Relaxed structures: P-4m2 AlGaAs2(112) [zincblende (110)] on P63mc GaN(11-20)

2 cells of AlGaAs2(112) on 3 of GaN(11-20), with [1-10] along [1-100]; the film is strained by −2.5% and −2.9% in the plane and +1.7% along its normal. The learned potential PET-MAD placed the film on the substrate, for up to three pairs of terminations. DFT then relaxed up to 6 Å on each side of the interface, with the rest of the substrate held and the rest of the film rigid, and the same atoms of each slab alone.

The interface (22 Al, 44 As, 94 Ga and 72 N atoms), relaxed in r2SCAN+rVV10:
232
Lattice="0 5.512 0 -15.5482 0 0 0 0 53.76" pbc="T T F"
N -12.298 0.934 6.939
N -7.115 0.934 6.939
N -1.933 0.934 6.939
N -14.89 4.575 6.939
N -9.708 4.575 6.939
N -4.525 4.575 6.939
Ga -10.491 0.725 7.167
Ga -5.309 0.725 7.167
Ga -0.126 0.725 7.167
Ga -13.083 4.783 7.165
Ga -7.901 4.783 7.165
Ga -2.718 4.783 7.165
N -14.906 1.835 8.526
N -9.723 1.835 8.526
N -4.54 1.835 8.526
Ga -12.957 1.857 8.487
Ga -7.774 1.857 8.487
Ga -2.591 1.857 8.487
N -12.315 3.675 8.525
Ga -10.367 3.653 8.487
N -7.133 3.675 8.525
Ga -5.184 3.653 8.487
N -1.95 3.675 8.525
Ga -0.002 3.653 8.487
N -12.325 0.927 10.115
Ga -10.371 0.911 10.143
N -7.143 0.927 10.115
Ga -5.188 0.911 10.143
N -1.96 0.927 10.115
Ga -0.005 0.911 10.143
N -14.917 4.583 10.115
Ga -12.962 4.6 10.143
N -9.734 4.583 10.115
Ga -7.779 4.6 10.143
N -4.551 4.583 10.115
Ga -2.597 4.6 10.143
N -14.909 1.837 11.71
Ga -12.957 1.837 11.71
N -9.727 1.837 11.71
Ga -7.774 1.837 11.71
N -4.544 1.837 11.71
Ga -2.592 1.837 11.71
N -12.318 3.675 11.71
Ga -10.366 3.675 11.71
N -7.135 3.675 11.71
Ga -5.183 3.675 11.71
N -1.953 3.675 11.71
Ga 0 3.675 11.71
N -12.318 0.919 13.301
Ga -10.366 0.919 13.301
N -7.135 0.919 13.301
Ga -5.183 0.919 13.301
N -1.953 0.919 13.301
Ga 0 0.919 13.301
N -14.909 4.593 13.301
Ga -12.957 4.593 13.301
N -9.727 4.593 13.301
Ga -7.774 4.593 13.301
N -4.544 4.593 13.301
Ga -2.592 4.593 13.301
N -14.909 1.837 14.892
Ga -12.957 1.837 14.892
N -9.727 1.837 14.892
Ga -7.774 1.837 14.892
N -4.544 1.837 14.892
Ga -2.592 1.837 14.892
N -12.318 3.675 14.892
Ga -10.366 3.675 14.892
N -7.135 3.675 14.892
Ga -5.183 3.675 14.892
N -1.953 3.675 14.892
Ga 0 3.675 14.892
N -12.318 0.919 16.483
Ga -10.366 0.919 16.483
N -7.135 0.919 16.483
Ga -5.183 0.919 16.483
N -1.953 0.919 16.483
Ga 0 0.919 16.483
N -14.909 4.593 16.483
Ga -12.957 4.593 16.483
N -9.727 4.593 16.483
Ga -7.774 4.593 16.483
N -4.544 4.593 16.483
Ga -2.592 4.593 16.483
N -14.909 1.837 18.075
Ga -12.957 1.837 18.075
N -9.727 1.837 18.075
Ga -7.774 1.837 18.075
N -4.544 1.837 18.075
Ga -2.592 1.837 18.075
N -12.318 3.675 18.075
Ga -10.366 3.675 18.075
N -7.135 3.675 18.075
Ga -5.183 3.675 18.075
N -1.953 3.675 18.075
Ga 0 3.675 18.075
N -12.313 0.914 19.645
Ga -5.183 0.907 19.649
N -1.95 0.919 19.643
Ga -12.955 4.596 19.647
Ga -15.54 0.921 19.664
Ga -10.374 0.914 19.686
N -7.137 0.919 19.672
N -14.91 4.599 19.655
N -9.722 4.582 19.693
Ga -7.785 4.593 19.669
N -4.547 4.587 19.66
Ga -2.586 4.602 19.652
N -14.899 1.844 21.246
N -4.549 1.818 21.234
Ga -7.791 1.853 21.231
Ga -2.594 1.853 21.215
Ga -5.181 3.646 21.231
Ga -15.544 3.673 21.241
N -12.314 3.659 21.183
N -1.951 3.676 21.23
Ga -12.936 1.828 21.257
N -9.726 1.811 21.324
Ga -10.384 3.663 21.299
N -7.136 3.69 21.294
N -12.327 0.847 22.799
Ga -5.115 0.858 22.812
N -1.978 0.941 22.766
Ga -0.028 0.937 22.824
N -7.076 0.957 22.848
Ga -12.99 4.546 22.808
N -4.524 4.537 22.809
N -14.96 4.611 22.827
Ga -2.57 4.625 22.794
Ga -10.403 0.863 22.93
N -9.686 4.55 22.943
Ga -7.761 4.649 22.87
N -12.359 3.483 24.167
Ga -7.727 2.03 24.256
N -4.481 1.701 24.412
Ga -13.051 1.787 24.437
Ga -4.96 3.55 24.418
Ga -15.539 3.719 24.448
Ga -2.468 1.745 24.499
N -15.063 1.853 24.454
Ga -10.543 3.558 24.454
N -6.932 3.763 24.524
N -2.031 3.777 24.46
N -9.579 1.794 24.564
Al -0.546 1.138 25.913
As -3.198 4.362 25.935
Ga -4.8 0.752 26.054
As -7.056 5.016 26.061
Al -9.299 0.882 26.19
Ga -12.696 0.419 26.311
As -14.797 4.72 26.492
As -10.718 4.618 26.598
As -4.938 2.035 28.155
Ga -2.889 3.351 28.215
Al -6.88 3.527 28.182
As -12.725 1.908 28.334
As -1.011 1.907 28.253
As -8.726 1.991 28.278
Al -14.669 3.351 28.436
Ga -10.759 3.263 28.536
Ga -8.751 0.626 30.327
Ga -1.036 0.624 30.32
Al -4.909 0.695 30.268
As -6.811 4.731 30.3
As -2.997 4.731 30.262
Al -12.705 0.644 30.357
As -14.631 4.741 30.398
As -10.73 4.774 30.399
As -12.668 1.97 32.369
As -8.8 1.983 32.362
As -4.894 1.97 32.369
As -1.026 1.983 32.362
Ga -14.616 3.387 32.37
Al -10.738 3.4 32.362
Ga -6.841 3.387 32.37
Al -2.964 3.4 32.362
Ga -12.679 0.631 34.405
Al -8.801 0.644 34.397
Ga -4.905 0.631 34.405
Al -1.027 0.644 34.397
As -14.637 4.739 34.397
As -10.731 4.726 34.404
As -6.863 4.739 34.397
As -2.957 4.726 34.404
As -12.701 1.983 36.433
As -8.795 1.97 36.44
As -4.927 1.983 36.433
As -1.021 1.97 36.44
Al -14.639 3.4 36.432
Ga -10.743 3.387 36.441
Al -6.865 3.4 36.432
Ga -2.969 3.387 36.441
Al -12.703 0.644 38.468
Ga -8.806 0.631 38.476
Al -4.929 0.644 38.468
Ga -1.032 0.631 38.476
As -14.633 4.726 38.475
As -10.765 4.739 38.468
As -6.859 4.726 38.475
As -2.99 4.739 38.468
As -12.696 1.97 40.51
As -8.828 1.983 40.503
As -4.922 1.97 40.51
As -1.054 1.983 40.503
Ga -14.644 3.387 40.511
Al -10.766 3.4 40.503
Ga -6.87 3.387 40.511
Al -2.992 3.4 40.503
Ga -12.704 0.611 42.519
Al -8.812 0.631 42.511
Ga -4.93 0.611 42.519
Al -1.038 0.631 42.511
As -14.655 4.702 42.57
As -10.748 4.709 42.557
As -6.881 4.702 42.57
As -2.974 4.709 42.557
As -12.708 1.971 44.546
As -8.807 1.984 44.535
As -4.934 1.971 44.546
As -1.033 1.984 44.535
Al -14.636 3.412 44.684
Ga -10.764 3.404 44.664
Al -6.862 3.412 44.684
Ga -2.99 3.404 44.664
Al -12.693 0.204 46.177
Ga -8.823 0.207 46.153
Al -4.919 0.204 46.177
Ga -1.049 0.207 46.153
As -14.651 4.534 46.865
As -10.751 4.511 46.873
As -6.877 4.534 46.865
As -2.977 4.511 46.873

The strained slab of P-4m2 AlGaAs2(112) [zincblende (110)] alone (22 Al, 44 As and 22 Ga atoms), relaxed in r2SCAN+rVV10:
88
Lattice="0 5.512 0 -15.5482 0 0 0 0 34.56" pbc="T T F"
As -14.623 4.522 6.843
As -10.747 4.501 6.835
As -6.85 4.522 6.843
As -2.973 4.501 6.834
Ga -12.676 0.201 7.547
Al -8.806 0.192 7.54
Ga -4.902 0.201 7.547
Al -1.031 0.191 7.54
Al -14.632 3.399 9.029
Ga -10.734 3.394 9.046
Al -6.857 3.399 9.029
Ga -2.96 3.394 9.046
As -12.686 1.969 9.174
As -8.792 1.957 9.167
As -4.912 1.969 9.174
As -1.018 1.957 9.167
As -14.619 4.679 11.144
As -10.741 4.693 11.147
As -6.844 4.678 11.144
As -2.967 4.693 11.147
Al -12.684 0.607 11.198
Ga -8.788 0.599 11.203
Al -4.91 0.607 11.198
Ga -1.014 0.599 11.203
As -12.664 1.951 13.213
As -8.796 1.965 13.206
As -4.89 1.951 13.213
As -1.022 1.965 13.206
Ga -14.612 3.369 13.214
Al -10.734 3.382 13.206
Ga -6.838 3.369 13.214
Al -2.96 3.382 13.206
Ga -12.676 0.613 15.249
Al -8.798 0.626 15.241
Ga -4.902 0.613 15.249
Al -1.024 0.626 15.241
As -14.634 4.721 15.241
As -10.728 4.707 15.248
As -6.86 4.721 15.241
As -2.954 4.707 15.248
As -12.697 1.965 17.276
As -8.791 1.951 17.284
As -4.923 1.965 17.276
As -1.017 1.951 17.284
Al -14.636 3.382 17.276
Ga -10.739 3.369 17.285
Al -6.862 3.382 17.276
Ga -2.965 3.369 17.285
Al -12.699 0.626 19.311
Ga -8.803 0.613 19.32
Al -4.925 0.626 19.311
Ga -1.029 0.613 19.32
As -14.629 4.707 19.319
As -10.761 4.721 19.312
As -6.855 4.707 19.319
As -2.987 4.721 19.312
As -8.825 1.965 21.347
As -1.051 1.965 21.347
Al -10.763 3.382 21.347
Al -2.989 3.382 21.347
As -12.693 1.951 21.354
As -4.919 1.951 21.354
Ga -14.641 3.369 21.355
Ga -6.867 3.369 21.355
Ga -12.701 0.593 23.362
Al -8.808 0.613 23.355
Ga -4.926 0.593 23.362
Al -1.034 0.613 23.355
As -14.652 4.684 23.413
As -10.745 4.691 23.401
As -6.878 4.684 23.413
As -2.971 4.691 23.401
As -12.704 1.953 25.39
As -8.804 1.966 25.379
As -4.93 1.953 25.39
As -1.03 1.966 25.379
Al -14.633 3.394 25.527
Ga -10.761 3.386 25.508
Al -6.859 3.394 25.527
Ga -2.987 3.386 25.508
Al -12.69 0.186 27.02
Ga -8.82 0.189 26.997
Al -4.916 0.186 27.02
Ga -1.046 0.189 26.997
As -14.648 4.516 27.708
As -10.748 4.493 27.717
As -6.873 4.516 27.708
As -2.974 4.493 27.717
